Relaxed crystal structures

Os3Ir2B (P-6m2), relaxed in r2SCAN:
{"group": "P-6m2", "cell": {"a": 2.761, "c": 11.726}, "sites": [["B", "1c", "1/3", "2/3", 0], ["Ir", "2g", 0, 0, 0.1249], ["Os", "2h", "1/3", "2/3", 0.3207], ["Os", "1b", 0, 0, 0.5]]}

Ir3B (P63/mmc), relaxed in r2SCAN:
{"group": "P6_3/mmc", "cell": {"a": 2.771, "c": 14.949}, "sites": [["Ir", "2a", 0, 0, 0], ["Ir", "4f", "1/3", "2/3", 0.153], ["B", "2d", "1/3", "2/3", 0.75]]}

Os2Ir7B (P-6m2), relaxed in r2SCAN:
{"group": "P-6m2", "cell": {"a": 2.731, "c": 20.803}, "sites": [["B", "1c", "1/3", "2/3", 0], ["Ir", "2g", 0, 0, 0.0713], ["Ir", "2h", "1/3", "2/3", 0.1823], ["Ir", "2i", "2/3", "1/3", 0.2891], ["Os", "2g", 0, 0, 0.394], ["Ir", "1d", "1/3", "2/3", 0.5]]}

Ru2Ir3B3 (P63/mmc), relaxed in r2SCAN:
{"group": "P6_3/mmc", "cell": {"a": 2.829, "c": 26.016}, "sites": [["Ir", "2a", 0, 0, 0], ["Ir", "4f", "1/3", "2/3", 0.0865], ["B", "4e", 0, 0, 0.139], ["Ru", "4f", "1/3", "2/3", 0.1953], ["B", "2b", 0, 0, 0.25]]}

Ru2Ir3B3 (P-6m2), relaxed in r2SCAN:
{"group": "P-6m2", "cell": {"a": 2.827, "c": 13.039}, "sites": [["Ir", "1a", 0, 0, 0], ["Ir", "2h", "1/3", "2/3", 0.174], ["B", "2g", 0, 0, 0.2785], ["Ru", "2h", "1/3", "2/3", 0.3909], ["B", "1b", 0, 0, 0.5]]}

Ru2Ir3B3 (Amm2), relaxed in r2SCAN:
{"group": "Amm2", "cell": {"a": 5.719, "b": 2.76, "c": 23.799}, "sites": [["Ru", "4c", 0.2496, 0, 0], ["Ru", "4c", 0.2498, 0, 0.605], ["Ir", "4c", 0.252, 0, 0.2074], ["Ir", "4c", 0.253, 0, 0.8015], ["Ir", "4c", 0.2464, 0, 0.4047], ["B", "2a", 0, 0, 0.5352], ["B", "2b", 0.5, 0, 0.535], ["B", "2a", 0, 0, 0.1437], ["B", "2b", 0.5, 0, 0.1432], ["B", "2a", 0, 0, 0.3361], ["B", "2b", 0.5, 0, 0.8708]]}

Ru2Ir3B3 (P3m1), relaxed in r2SCAN:
{"group": "P3m1", "cell": {"a": 2.815, "c": 13.206}, "sites": [["Ir", "1a", 0, 0, 0], ["B", "1b", "1/3", "2/3", 0.1047], ["Ru", "1a", 0, 0, 0.2161], ["B", "1b", "1/3", "2/3", 0.3268], ["Ir", "1a", 0, 0, 0.4323], ["Ru", "1b", "1/3", "2/3", 0.6044], ["B", "1a", 0, 0, 0.7113], ["Ir", "1b", "1/3", "2/3", 0.8211]]}
